Relaxed structures from a DFT study of a Ge vacancy near the interface of SiO2 on relaxed Si0.75Ge0.25(001)

They can include metastable forms and reference structures, such as a clean host or a free molecule. Learned potentials proposed many of the starting structures, and made any amorphous part.

A periodic cell (Ge48H8O144Si224), relaxed in HSE06:
424
Lattice="10.9898 10.9898 0 -10.9898 10.9898 0 0.0872 0.6446 30.3031" pbc="T T T"
H -8.268 8.339 0.054
H 2.722 8.339 0.054
O -0.378 5.274 0.154
O -0.378 16.264 0.154
O -0.08 0.359 0.331
O -0.08 11.349 0.331
O -5.693 9.114 0.438
O 5.297 9.114 0.438
O -7.471 10.934 0.412
O 3.519 10.934 0.412
Ge 1.713 7.315 0.561
Ge -4.386 12.194 0.552
Ge 6.604 12.194 0.552
Ge 1.713 18.305 0.561
Si 4.685 4.712 0.726
Si 4.685 15.702 0.726
Si 0.955 1.524 0.83
Si -4.42 6.261 0.753
Si -1.13 10.186 0.806
Si 9.86 10.186 0.806
Si 0.955 12.514 0.83
Si -4.42 17.25 0.753
Si -1.49 4.37 0.911
Si -1.49 15.36 0.911
Si -5.223 8.23 1.742
Si 5.767 8.23 1.742
Si -8.257 11.386 1.81
Si 2.733 11.386 1.81
Si 2.865 5.697 1.904
Si 0.1 8.493 1.944
Si -5.404 13.895 1.948
Si 5.586 13.895 1.948
Si 2.865 16.687 1.904
Si 0.1 19.482 1.944
Si -2.791 11.199 2.064
Si 8.199 11.199 2.064
Si -0.159 2.968 2.187
Si -0.159 13.958 2.187
Si -2.784 5.658 2.282
Si -2.784 16.648 2.282
Si -6.793 7.111 3.238
Si 4.197 7.111 3.238
Si -9.455 9.825 3.243
Si 1.535 9.825 3.243
Si 1.441 4.33 3.276
Si -1.313 7.151 3.337
Si -4.045 9.665 3.282
Si 6.944 9.665 3.282
Si -6.855 12.605 3.273
Si 4.134 12.605 3.273
Si 1.441 15.32 3.276
Si -1.313 18.141 3.337
Si -1.467 1.562 3.483
Si -4.069 4.153 3.474
Si -1.467 12.552 3.483
Si -4.069 15.143 3.474
Ge -5.49 11.109 4.603
Ge 5.5 11.109 4.603
Si 2.794 2.97 4.672
Ge -5.492 5.656 4.679
Ge 0.048 5.696 4.675
Ge 5.497 5.656 4.679
Si -8.139 8.461 4.652
Si -2.659 8.453 4.739
Si 2.851 8.461 4.652
Si 8.331 8.453 4.739
Ge -10.926 11.136 4.666
Ge 0.063 11.136 4.666
Si 2.794 13.96 4.672
Ge 0.048 16.686 4.675
Si -2.719 2.909 4.89
Si -2.719 13.899 4.89
Ge 1.433 1.582 6.076
Si -1.313 4.319 6.126
Si 4.126 4.304 6.098
Ge -4.051 7.042 6.086
Ge 1.455 7.097 6.07
Si -6.832 9.791 6.076
Si -1.308 9.794 6.114
Si 4.158 9.791 6.076
Si 9.681 9.794 6.114
Ge -4.125 12.476 6.137
Ge 6.865 12.476 6.137
Ge 1.433 12.572 6.076
Si -1.313 15.309 6.126
Si 4.126 15.293 6.098
Ge -4.051 18.032 6.086
Ge 1.455 18.087 6.07
Si -5.458 8.443 7.441
Si 5.532 8.443 7.441
Si 0.048 2.948 7.47
Si -2.682 5.666 7.485
Si 2.793 5.679 7.464
Si 0.046 8.438 7.48
Si -2.676 11.14 7.485
Si 8.314 11.14 7.485
Si -8.179 11.161 7.454
Si 2.811 11.161 7.454
Si -5.495 13.921 7.467
Si 0.048 13.938 7.47
Si 5.495 13.921 7.467
Si -2.682 16.656 7.485
Si 2.793 16.668 7.464
Si 0.046 19.428 7.48
Si -1.331 1.573 8.809
Si 1.434 4.294 8.81
Si -6.834 7.075 8.791
Si -1.344 7.069 8.822
Si 4.156 7.075 8.791
Si -9.542 9.789 8.818
Si -4.061 9.774 8.804
Si 1.448 9.789 8.818
Si 6.929 9.774 8.804
Si -6.853 12.56 8.822
Si -1.331 12.562 8.809
Si 4.137 12.56 8.822
Si -4.061 15.258 8.804
Si 1.434 15.284 8.81
Si 6.929 15.258 8.804
Si -1.344 18.059 8.822
Si -2.677 2.932 10.181
Ge 0.019 5.645 10.182
Si -8.173 8.429 10.188
Si -2.713 8.437 10.177
Si 2.817 8.429 10.188
Ge -5.445 11.17 10.182
Ge 0.052 11.171 10.194
Ge 5.545 11.17 10.182
Si -8.188 13.942 10.183
Si -2.677 13.922 10.181
Si 2.802 13.942 10.183
Ge 0.019 16.635 10.182
Ge -5.469 16.654 10.159
Ge 5.52 16.654 10.159
Si -2.713 19.427 10.177
Ge 0.052 22.16 10.194
Si -1.359 9.782 11.544
Si -1.359 20.772 11.544
Si -1.346 4.27 11.591
Ge 1.438 7.028 11.579
Ge -4.082 7.063 11.583
Si -6.816 9.786 11.568
Si 4.174 9.786 11.568
Ge -9.539 12.593 11.616
Ge -4.039 12.575 11.61
Ge 1.45 12.593 11.616
Ge 6.951 12.575 11.61
Si -6.84 15.287 11.567
Si -1.346 15.26 11.591
Si 4.149 15.287 11.567
Ge 1.438 18.017 11.579
Ge -4.082 18.053 11.583
Si -2.708 5.649 12.932
Si -0.018 8.399 12.881
Si -8.126 11.175 12.939
Si 2.864 11.175 12.939
Si -5.441 14.002 12.949
Si 5.549 14.002 12.949
Si -2.708 16.639 12.932
Si -0.018 19.389 12.881
Si 0.041 2.972 13.003
Si 2.789 5.607 12.978
Si -5.492 8.426 12.971
Si 5.498 8.426 12.971
Si -2.654 11.149 12.961
Si 8.336 11.15 12.961
Si 0.041 13.962 13.003
Si 2.789 16.597 12.978
Si 1.383 9.781 14.126
Si 1.383 20.771 14.126
Si -1.335 6.984 14.268
Si 4.074 7.055 14.3
Si -4.015 9.736 14.272
Si 6.974 9.736 14.272
Si -6.733 12.588 14.283
Si -1.332 12.581 14.319
Si 4.256 12.588 14.283
Si 9.658 12.581 14.319
Si -4.112 15.392 14.348
Si 6.878 15.392 14.348
Si -1.335 17.974 14.268
Si 4.074 18.045 14.3
Si 1.443 4.272 14.418
Si 1.443 15.261 14.418
Si -2.651 8.371 15.635
Si 2.636 8.425 15.559
Ge 0.088 11.14 15.614
Ge -5.306 11.171 15.638
Ge 5.684 11.171 15.638
Si -2.704 14.003 15.622
Si 8.286 14.003 15.622
Si -2.651 19.36 15.635
Si 2.636 19.415 15.559
Ge 0.088 22.13 15.614
Si -8.155 13.82 15.728
Si 2.835 13.82 15.728
Ge 0.055 5.723 15.795
Ge 5.466 5.817 15.777
Ge 0.054 16.713 15.795
Ge 5.466 16.807 15.777
Ge -7.237 10.153 16.687
Ge 3.752 10.153 16.687
Si -0.872 9.346 16.826
Si -8.968 11.82 16.821
Si 2.022 11.82 16.821
Si -0.872 20.335 16.826
Si 0.863 7.699 16.956
Si -3.883 12.571 16.996
Si 7.107 12.571 16.996
Si 0.863 18.689 16.956
Si -4.097 7.246 17.128
Si 6.893 7.246 17.128
Si -6.789 15.229 17.064
Si 4.201 15.229 17.064
Ge -1.236 4.131 17.164
Ge -1.236 15.12 17.164
H -0.227 3.067 17.615
H -0.227 14.057 17.615
O -2.65 11.969 17.926
O 8.339 11.969 17.926
O -3.45 6.111 18.088
H -7.047 9.752 18.14
H 3.943 9.752 18.14
O -3.45 17.101 18.088
O 3.271 5.066 18.178
O -4.667 8.385 18.175
O 6.323 8.385 18.175
Si -5.532 13.618 18.25
Si 5.458 13.618 18.25
O 3.271 16.055 18.178
O -1.267 9.78 18.373
O -1.267 20.77 18.373
O -9.15 11.68 18.483
O 1.84 11.68 18.483
O 1.087 7.591 18.607
O 1.087 18.581 18.607
O -6.659 12.493 18.651
O 4.33 12.493 18.651
Si -2.262 5.402 18.915
Si -2.262 16.392 18.915
Si -2.157 10.937 19.064
Si 8.833 10.937 19.064
O 0.866 5.108 19.301
O 0.866 16.098 19.301
O 2.237 2.963 19.386
Si 2.36 4.537 19.408
O -1.244 6.562 19.441
Si -8.093 12.501 19.397
Si 2.897 12.501 19.397
O 2.237 13.953 19.386
Si 2.36 15.527 19.408
O -1.244 17.552 19.441
Si -4.529 9.051 19.645
Si 6.461 9.051 19.645
Si 0.355 6.6 19.656
O -3.508 10.293 19.675
O 7.482 10.293 19.675
O -4.931 14.131 19.662
O 6.059 14.131 19.662
Si 0.355 17.59 19.656
O -2.933 4.715 20.227
O -5.982 9.577 20.16
O 5.008 9.577 20.16
O -1.275 11.688 20.21
O 9.715 11.688 20.21
O -2.933 15.705 20.227
Si -4.381 15.187 20.731
Si 6.609 15.187 20.731
O 2.964 4.93 20.841
O -4.005 7.982 20.756
O 6.984 7.982 20.756
O 2.964 15.92 20.841
O 3.8 7.383 20.89
O -7.839 12.053 20.915
O 3.151 12.053 20.915
O -5.46 16.381 20.855
O 5.53 16.381 20.855
O 3.8 18.373 20.89
O 0.741 6.913 21.186
O 0.741 17.903 21.186
Si 4.107 5.889 21.413
Si -6.789 8.866 21.379
Si 4.201 8.866 21.379
Si 4.107 16.879 21.413
Si -0.709 11.316 21.686
Si 10.28 11.316 21.686
O -8.105 9.667 21.835
O 2.885 9.667 21.835
O -1.015 9.749 21.882
O -10.113 11.49 21.932
O 0.877 11.49 21.932
O -1.015 20.738 21.882
Si -8.533 11.212 22.097
Si 2.457 11.212 22.097
O -4.22 14.419 22.13
O 6.77 14.419 22.13
Si -4.253 8.036 22.36
Si 6.737 8.036 22.36
O -5.718 8.701 22.603
O 5.272 8.701 22.603
Si 0.434 6.653 22.746
Si 0.434 17.643 22.746
O -1.5 12.157 22.808
O 9.49 12.157 22.808
O -4.14 6.548 22.948
O -4.14 17.537 22.948
O 4.03 5.843 23.02
O 4.03 16.833 23.02
O -0.066 5.166 23.142
O -0.863 7.51 23.129
O -3.154 8.928 23.111
O 7.835 8.928 23.111
O -0.066 16.156 23.142
O -0.863 18.5 23.129
Si -1.55 8.943 23.16
Si -1.55 19.933 23.16
O 1.751 6.995 23.628
O -7.99 11.607 23.564
O 2.999 11.607 23.564
Si -4.62 14.07 23.649
Si 6.37 14.07 23.649
O 1.751 17.985 23.628
O -5.965 13.204 23.744
O 5.024 13.203 23.744
Si 3.092 6.328 24.248
Si -1.9 12.84 24.213
Si 9.089 12.84 24.213
Si 3.092 17.317 24.248
O -3.469 13.144 24.264
O 7.521 13.144 24.264
O -1.071 3.199 24.38
Si -0.955 4.787 24.446
Si -3.951 5.873 24.404
O -1.071 14.189 24.38
Si -0.955 15.777 24.446
Si -3.951 16.863 24.404
O -2.393 5.511 24.549
O -4.768 15.465 24.462
O 6.222 15.465 24.462
O -2.393 16.501 24.549
O -1.133 9.564 24.553
Si -7.041 12.384 24.62
Si 3.949 12.384 24.62
O -1.133 20.554 24.553
O 2.769 5.042 25.151
O 3.889 7.399 25.156
O 2.769 16.032 25.151
O 3.889 18.389 25.156
O -7.944 13.453 25.415
O 3.046 13.453 25.415
O -4.511 6.932 25.503
O -1.591 11.922 25.495
O 9.399 11.922 25.495
O -4.511 17.922 25.503
O -6.344 11.427 25.737
O 4.646 11.427 25.737
O -0.174 5.192 25.794
Si -0.93 10.5 25.808
O -0.174 16.181 25.794
Si -0.93 21.49 25.808
O 0.665 10.638 26.012
O 0.665 21.628 26.012
Si 3.154 3.871 26.177
Si -5.867 7.52 26.204
Si 5.122 7.52 26.204
Si 3.154 14.861 26.177
O -5.768 9.062 26.683
O 5.221 9.062 26.683
O -6.395 15.07 26.873
O 4.595 15.07 26.873
Si -6.501 10.465 27.045
Si 4.489 10.465 27.045
O -1.596 9.845 27.129
O -1.596 20.835 27.129
O -8.083 10.249 27.3
O 2.907 10.249 27.3
O 2.15 3.871 27.413
Si -0.427 5.119 27.377
Si -9.561 10.845 27.418
Si 1.429 10.845 27.418
O 2.15 14.86 27.413
Si -0.427 16.109 27.377
O 4.867 6.611 27.516
O 4.867 17.601 27.516
O -1.92 5.638 27.736
O -1.92 16.627 27.736
O -9.64 12.403 27.769
O 1.35 12.403 27.769
O -0.283 3.595 27.95
O -0.283 14.585 27.95
Si -5.858 16.079 28.011
Si 5.132 16.079 28.011
O 0.659 6.124 28.052
O -4.294 15.703 28.147
O 6.696 15.703 28.147
O 0.659 17.114 28.052
Si 1.169 2.927 28.25
Si 1.169 13.917 28.25
O 0.619 10.008 28.538
O -5.932 11.08 28.45
O 5.058 11.081 28.45
O 0.619 20.997 28.538
Si -0.938 9.532 28.568
Si -0.938 20.522 28.568
Si -3.048 5.43 28.867
Si -3.048 16.42 28.867
O -0.902 7.981 28.956
O -0.902 18.97 28.956
Si 0.3 6.971 29.388
Si 0.3 17.961 29.388
O -3.615 6.808 29.544
O -6.562 15.928 29.461
O 4.428 15.928 29.461
O -3.615 17.798 29.544
H -3.584 13.378 29.625
H 7.406 13.378 29.625
O -1.749 10.314 29.719
O 9.241 10.314 29.719
O 1.54 2.993 29.812
O 1.54 13.983 29.812
O -2.433 4.48 30.043
O -2.433 15.469 30.043
Si -5.92 11.21 30.091
Si 5.07 11.21 30.091

A periodic cell (Ge47H8O144Si224, charge +2), relaxed in HSE06:
423
Lattice="10.9898 10.9898 0 -10.9898 10.9898 0 0.0872 0.6446 30.3031" pbc="T T T"
H -8.255 8.345 0.064
H 2.733 8.35 0.067
O -0.363 5.283 0.169
O -0.366 16.27 0.164
O -0.073 0.365 0.344
O -5.681 9.121 0.45
O 5.303 9.122 0.44
O -7.458 10.939 0.417
O 3.526 10.938 0.421
O -0.077 11.346 0.352
Ge -4.378 12.194 0.545
Ge 6.607 12.2 0.546
Ge 1.72 7.322 0.554
Ge 1.719 18.309 0.553
Si 4.687 4.712 0.72
Si 4.688 15.709 0.735
Si -4.418 17.252 0.745
Si 0.964 1.532 0.829
Si -4.406 6.269 0.77
Si -1.128 10.183 0.818
Si 9.864 10.19 0.801
Si 0.958 12.517 0.831
Si -1.478 4.378 0.915
Si -1.485 15.366 0.905
Si 5.777 8.235 1.735
Si -5.22 8.24 1.754
Si -8.248 11.391 1.808
Si 2.74 11.393 1.813
Si 2.869 5.702 1.898
Si -5.397 13.896 1.94
Si 2.865 16.697 1.908
Si 0.108 19.487 1.938
Si 0.112 8.491 1.951
Si 5.595 13.897 1.95
Si -2.79 11.205 2.068
Si 8.203 11.207 2.058
Si -0.15 2.974 2.192
Si -0.157 13.964 2.187
Si -2.765 5.663 2.298
Si -2.78 16.656 2.277
Si -6.792 7.118 3.241
Si 4.201 7.116 3.229
Si -9.449 9.829 3.238
Si 1.54 9.829 3.247
Si 1.452 4.337 3.277
Si -4.039 9.68 3.298
Si 6.951 9.671 3.277
Si -6.846 12.613 3.272
Si 4.14 12.608 3.279
Si 1.44 15.322 3.28
Si -1.307 18.147 3.33
Si -1.292 7.158 3.357
Si -1.463 1.567 3.48
Si -4.061 4.159 3.476
Si -1.464 12.556 3.482
Si -4.064 15.148 3.463
Ge -5.493 11.126 4.621
Ge 5.515 11.11 4.61
Si 2.798 2.971 4.67
Ge -5.489 5.661 4.676
Ge 0.073 5.691 4.698
Ge 5.503 5.662 4.665
Si -8.135 8.47 4.651
Si -2.654 8.457 4.747
Si 2.866 8.462 4.654
Si 8.344 8.466 4.73
Ge -10.92 11.142 4.659
Ge 0.067 11.14 4.668
Si 2.8 13.967 4.673
Ge 0.049 16.7 4.679
Si -2.712 2.914 4.889
Si -2.717 13.912 4.887
Ge 1.437 1.586 6.073
Si -1.309 4.322 6.131
Si 4.136 4.313 6.085
Ge -4.049 7.044 6.085
Ge 1.484 7.117 6.096
Si -6.829 9.794 6.083
Si -1.302 9.799 6.114
Si 4.155 9.791 6.084
Si 9.69 9.802 6.111
Ge 6.871 12.487 6.138
Ge 1.437 12.575 6.072
Si -1.31 15.301 6.129
Si 4.131 15.3 6.097
Ge -4.044 18.038 6.061
Ge 1.464 18.094 6.07
Ge -4.1 12.498 6.156
Si -5.456 8.442 7.442
Si 5.575 8.447 7.447
Si -8.181 11.164 7.45
Si 0.051 2.948 7.467
Si -2.684 5.668 7.485
Si 2.833 5.652 7.505
Si 0.048 8.439 7.492
Si -2.673 11.139 7.499
Si 2.818 11.167 7.46
Si 8.326 11.155 7.477
Si 0.055 13.944 7.476
Si 5.497 13.928 7.466
Si -5.519 13.95 7.494
Si -2.677 16.698 7.486
Si 2.798 16.673 7.463
Si 0.058 19.441 7.473
Si -1.33 1.583 8.811
Si -4.062 4.274 8.805
Si 1.42 4.303 8.818
Si -6.831 7.076 8.793
Si -1.351 7.072 8.823
Si 4.145 7.14 8.784
Si -9.535 9.792 8.822
Si -4.06 9.768 8.807
Si 1.451 9.793 8.809
Si 6.939 9.801 8.802
Si -6.844 12.545 8.827
Si -1.322 12.561 8.799
Si 4.14 12.57 8.822
Si -3.971 15.21 8.758
Si 1.443 15.289 8.812
Si -1.321 18.069 8.823
Si -2.751 19.393 10.144
Si -2.682 2.936 10.18
Ge 0.005 5.649 10.186
Si -8.172 8.426 10.188
Si -2.715 8.435 10.183
Si 2.817 8.434 10.229
Ge -5.443 11.157 10.189
Ge 0.057 11.172 10.215
Ge 5.543 11.18 10.181
Si -2.665 13.917 10.223
Si 2.805 13.946 10.186
Si -8.172 13.957 10.152
Ge 0.027 16.636 10.182
Ge 5.52 16.656 10.161
Ge 0.042 22.156 10.181
Si -1.362 9.78 11.547
Ge -4.198 17.967 11.472
Si -1.384 20.751 11.544
Si -1.358 4.274 11.594
Ge 1.413 7.033 11.582
Ge -4.084 7.062 11.587
Si -6.817 9.776 11.573
Si 4.166 9.812 11.574
Ge -9.538 12.597 11.636
Ge -4.036 12.551 11.616
Ge 1.453 12.601 11.62
Ge 6.946 12.583 11.61
Si -1.328 15.262 11.601
Si 4.151 15.291 11.568
Ge 1.442 18.016 11.582
Si -6.901 15.224 11.665
Si -2.714 5.651 12.938
Si -0.027 8.406 12.896
Si 5.453 8.386 12.928
Si 8.323 11.143 12.948
Si -8.127 11.168 12.937
Si -2.768 16.612 12.878
Si -0.031 19.381 12.868
Si 0.03 2.978 13
Si 2.769 5.642 12.991
Si -5.492 8.421 12.977
Si -2.646 11.142 12.975
Si 2.854 11.186 12.953
Si -5.397 14.003 12.96
Si 0.045 13.957 13.017
Si 5.545 14.005 12.953
Si 2.79 16.595 12.981
Si 1.377 9.786 14.134
Si 1.365 20.768 14.124
Si 6.97 9.701 14.231
Si -1.381 17.975 14.227
Si -1.342 6.983 14.275
Si 4.064 7.059 14.322
Si -4.017 9.732 14.277
Si -6.755 12.589 14.282
Si -1.331 12.579 14.329
Si 4.252 12.592 14.287
Si 9.648 12.575 14.314
Si 4.073 18.04 14.304
Si 1.427 4.261 14.427
Si 1.444 15.261 14.422
Si -4.11 15.398 14.373
Si 6.874 15.392 14.352
Si -2.655 8.37 15.643
Si 2.622 8.43 15.57
Ge 0.086 11.138 15.628
Ge 5.673 11.144 15.61
Ge -5.302 11.179 15.635
Si -2.699 14.001 15.632
Si 8.281 13.998 15.619
Si -2.668 19.352 15.618
Si 2.629 19.412 15.551
Ge 0.077 22.132 15.608
Si -8.161 13.826 15.729
Si 2.833 13.82 15.739
Ge 0.042 5.725 15.807
Ge 5.458 5.817 15.789
Ge 0.022 16.708 15.763
Ge 5.463 16.803 15.782
Ge 3.752 10.15 16.693
Ge -7.245 10.157 16.672
Si -0.88 9.344 16.839
Si -8.977 11.819 16.815
Si 2.023 11.818 16.831
Si -0.888 20.335 16.812
Si 0.843 18.688 16.936
Si 0.856 7.696 16.97
Si 7.105 12.545 16.978
Si -3.884 12.574 17.008
Si -4.101 7.24 17.132
Si 6.89 7.246 17.133
Si -6.794 15.227 17.074
Si 4.203 15.225 17.072
Ge -1.241 4.114 17.175
Ge -1.231 15.119 17.169
H -0.224 3.051 17.606
H -0.21 14.056 17.589
O -2.648 11.964 17.921
O 8.342 11.953 17.903
O -3.447 6.099 18.076
H 3.962 9.745 18.141
H -7.032 9.761 18.123
O -3.445 17.088 18.066
O 3.263 5.071 18.172
O -4.674 8.379 18.171
O 6.327 8.381 18.177
Si 5.461 13.6 18.245
O 3.277 16.058 18.178
Si -5.54 13.61 18.263
O -1.275 9.777 18.38
O -1.288 20.753 18.356
O -9.159 11.682 18.47
O 1.845 11.67 18.488
O 1.089 7.588 18.613
O -6.67 12.479 18.628
O 1.064 18.569 18.58
O 4.332 12.482 18.653
Si -2.265 5.402 18.924
Si -2.268 16.384 18.916
Si -2.167 10.935 19.073
Si 8.827 10.93 19.058
O 0.862 5.105 19.298
O 0.862 16.092 19.277
O 2.245 2.962 19.368
Si 2.358 4.537 19.41
O -1.243 6.563 19.429
Si -8.098 12.495 19.392
Si 2.898 12.498 19.405
O 2.241 13.95 19.36
Si 2.357 15.524 19.404
O -1.252 17.541 19.438
Si -4.541 9.046 19.644
O 6.1 14.117 19.634
Si 0.349 17.581 19.647
Si 0.354 6.596 19.665
Si 6.457 9.051 19.651
O -3.527 10.294 19.663
O 7.471 10.299 19.665
O -4.962 14.121 19.681
O -5.998 9.565 20.149
O -2.934 4.722 20.235
O 4.999 9.571 20.154
O -1.29 11.686 20.218
O 9.718 11.68 20.192
O -2.948 15.686 20.21
O -4.011 7.977 20.749
Si -4.394 15.182 20.739
Si 6.607 15.176 20.726
O 2.966 4.928 20.838
O 6.987 7.987 20.76
O 2.949 15.911 20.841
O 5.514 16.357 20.833
O 3.794 7.384 20.896
O -7.839 12.045 20.904
O 3.15 12.065 20.923
O -5.462 16.386 20.851
O 3.795 18.36 20.885
O 0.737 6.907 21.191
O 0.746 17.892 21.171
Si 4.105 5.89 21.418
Si -6.799 8.855 21.376
Si 4.196 8.868 21.383
Si 4.1 16.866 21.411
Si -0.716 11.319 21.695
Si 10.279 11.318 21.677
O -8.112 9.66 21.829
O 2.882 9.673 21.833
O -1.022 9.753 21.894
O -10.113 11.49 21.914
O 0.872 11.493 21.919
O -1.023 20.743 21.876
Si -8.536 11.207 22.093
Si 2.45 11.216 22.102
O -4.222 14.424 22.138
O 6.756 14.404 22.121
Si -4.259 8.025 22.356
Si 6.737 8.04 22.367
O -5.723 8.694 22.595
O 5.272 8.71 22.602
Si 0.435 17.636 22.735
Si 0.433 6.651 22.756
O -1.498 12.166 22.816
O 9.493 12.171 22.791
O -4.151 6.534 22.936
O 4.029 5.837 23.022
O 4.03 16.821 23.016
O -4.149 17.54 22.95
O -0.068 5.164 23.146
O -0.86 7.513 23.135
O -3.161 8.915 23.108
O 7.838 8.928 23.118
O -0.068 16.151 23.135
O -0.863 18.496 23.102
Si -1.557 8.94 23.169
Si -1.546 19.929 23.155
O 1.753 6.994 23.63
O -7.991 11.607 23.555
O 2.983 11.609 23.571
Si 6.364 14.059 23.645
O 1.753 17.978 23.615
O -5.971 13.211 23.748
O 5.018 13.195 23.742
Si -4.622 14.072 23.659
Si -1.903 12.844 24.223
Si 9.087 12.837 24.204
Si 3.092 17.312 24.244
Si 3.094 6.327 24.251
O -3.473 13.142 24.269
O 7.517 13.133 24.252
O -1.079 3.197 24.387
Si -0.96 4.784 24.448
Si -3.956 5.866 24.396
O -1.078 14.194 24.392
Si -0.955 15.781 24.444
Si -3.949 16.867 24.407
O -2.397 5.512 24.544
O -4.764 15.469 24.471
O 6.221 15.455 24.457
O -2.389 16.512 24.545
O -1.11 20.535 24.55
O -1.158 9.559 24.567
Si -7.047 12.385 24.617
Si 3.943 12.381 24.623
O 2.77 5.044 25.157
O 3.893 7.4 25.154
O 2.771 16.03 25.153
O 3.885 18.387 25.151
O -7.954 13.449 25.414
O 3.05 13.451 25.427
O -4.516 6.926 25.494
O -1.591 11.926 25.503
O 9.397 11.907 25.477
O -4.507 17.925 25.509
O -6.35 11.428 25.735
O 4.64 11.418 25.735
O -0.181 5.192 25.797
Si -0.94 10.499 25.816
O -0.17 16.19 25.789
Si -0.923 21.482 25.8
O 0.657 10.626 26.02
O 0.669 21.633 26.016
Si 3.151 3.867 26.176
Si -5.869 7.52 26.196
Si 5.123 7.519 26.206
Si 3.157 14.862 26.181
O -5.769 9.062 26.676
O 5.217 9.058 26.696
O -6.397 15.057 26.877
O 4.595 15.075 26.884
Si -6.5 10.464 27.039
Si 4.483 10.462 27.045
O -1.605 9.852 27.144
O -1.591 20.83 27.124
O -8.08 10.253 27.312
O 2.903 10.251 27.311
O 2.146 3.872 27.413
Si -0.429 5.12 27.378
Si -9.559 10.847 27.422
Si 1.423 10.844 27.421
O 2.151 14.863 27.419
Si -0.425 16.114 27.37
O 4.865 6.604 27.515
O 4.87 17.608 27.517
O -1.918 5.645 27.748
O -1.918 16.634 27.733
O -9.643 12.402 27.784
O 1.34 12.403 27.77
O -0.286 3.599 27.96
O -0.284 14.592 27.951
Si -5.859 16.073 28.006
Si 5.132 16.09 28.016
O 0.659 6.126 28.055
O 0.658 17.12 28.052
Si 1.166 13.919 28.246
O -4.295 15.7 28.151
O 6.694 15.711 28.166
Si 1.168 2.93 28.251
O -5.924 11.075 28.45
O 5.055 11.085 28.451
O 0.621 20.995 28.542
Si -0.941 9.535 28.576
O 0.615 10.013 28.551
Si -0.937 20.523 28.564
Si -3.046 5.438 28.876
Si -3.047 16.422 28.859
O -0.903 7.984 28.969
O -0.905 18.975 28.971
Si 0.302 6.974 29.387
Si 0.301 17.964 29.385
O -6.56 15.925 29.462
O 4.431 15.947 29.472
O -3.613 17.8 29.542
O -3.608 6.815 29.563
H -3.561 13.385 29.632
H 7.415 13.394 29.629
O -1.75 10.309 29.738
O 9.244 10.321 29.717
O 1.543 3.002 29.816
O 1.535 13.981 29.813
O -2.429 15.477 30.042
O -2.428 4.49 30.057
Si -5.912 11.21 30.084
Si 5.072 11.215 30.085
